Relaxed point defects in W5N6 (P63/mcm)

Each is one defect in a periodic cell, named by the atoms that it adds and removes. Nearby atoms may have rearranged, and its site needn't be the most stable one. Unless it was free, the lattice is the bulk crystal's, which may come from another functional.

One interstitial Be atom (BeN48W40), relaxed in r2SCAN with the lattice free:
89
Lattice="4.875 8.4437 0 4.875 -8.4437 0 0 0 -11.2663" pbc="T T T"
W 7.324 -1.426 -11.257
W 2.449 1.389 -11.257
Be 2.449 -4.24 -10.611
N 4.081 -7.068 -9.783
N 4.002 -4.24 -9.829
N 1.672 -2.895 -9.829
N 6.497 -2.832 -9.779
N 4.081 -1.413 -9.783
N 1.644 -0.031 -9.779
N 6.519 -0.007 -9.779
N 4.08 1.402 -9.779
N 1.622 2.795 -9.779
N 6.547 2.858 -9.829
N 4.059 4.203 -9.783
N 4.08 7.005 -9.779
W 4.879 -5.657 -8.439
W 4.879 -2.824 -8.439
W 2.46 -1.428 -8.439
W 7.324 -1.426 -8.443
W 0.016 -0.026 -8.444
W 4.891 -0.011 -8.444
W 2.449 1.389 -8.443
W 7.335 1.39 -8.439
W 4.882 2.807 -8.439
W 2.44 4.203 -8.444
W 4.882 5.599 -8.439
W 2.449 -4.24 -8.313
N 4.078 -7.063 -7.103
N 4.084 -4.24 -7.067
N 1.631 -2.824 -7.067
N 6.506 -2.83 -7.107
N 4.078 -1.418 -7.103
N 1.641 -0.021 -7.107
N 6.516 -0.016 -7.107
N 4.074 1.394 -7.107
N 1.631 2.793 -7.107
N 6.506 2.787 -7.067
N 4.065 4.203 -7.103
N 4.074 7.012 -7.107
W 4.897 -5.654 -5.619
W 4.897 -2.827 -5.619
W 2.448 -1.413 -5.619
W 7.324 -1.426 -5.625
W 2.449 1.389 -5.625
W 7.323 1.376 -5.619
W 4.875 2.789 -5.619
W 4.875 5.617 -5.619
N 3.263 -5.651 -4.154
N 5.704 -4.24 -4.15
N 3.263 -2.83 -4.154
N 0.821 -1.422 -4.15
N 5.696 1.384 -4.15
N 5.695 4.203 -4.154
N 5.7 -1.424 -4.146
N 3.262 -0.017 -4.146
N 8.137 -0.021 -4.146
N 0.825 1.387 -4.146
N 3.259 2.796 -4.146
N 3.259 5.611 -4.146
W 4.888 -5.646 -2.813
W 2.449 -4.24 -2.825
W 4.888 -2.835 -2.813
W 2.446 -1.425 -2.813
W 7.324 -1.426 -2.81
W 0.01 -0.017 -2.808
W 4.885 -0.02 -2.808
W 2.449 1.389 -2.81
W 7.321 1.388 -2.813
W 4.887 2.793 -2.813
W 2.45 4.203 -2.808
W 4.887 5.613 -2.813
N 3.258 -5.642 -1.473
N 5.701 -4.24 -1.47
N 3.258 -2.839 -1.473
N 0.822 -1.424 -1.47
N 5.699 -1.428 -1.471
N 3.259 -0.019 -1.471
N 8.134 -0.018 -1.471
N 0.824 1.391 -1.471
N 5.697 1.387 -1.47
N 3.263 2.795 -1.471
N 5.705 4.203 -1.473
N 3.263 5.612 -1.471
W 4.896 -5.674 -0.003
W 4.896 -2.807 -0.003
W 2.466 -1.405 -0.003
W 7.341 1.367 -0.003
W 4.859 2.801 -0.003
W 4.859 5.606 -0.003
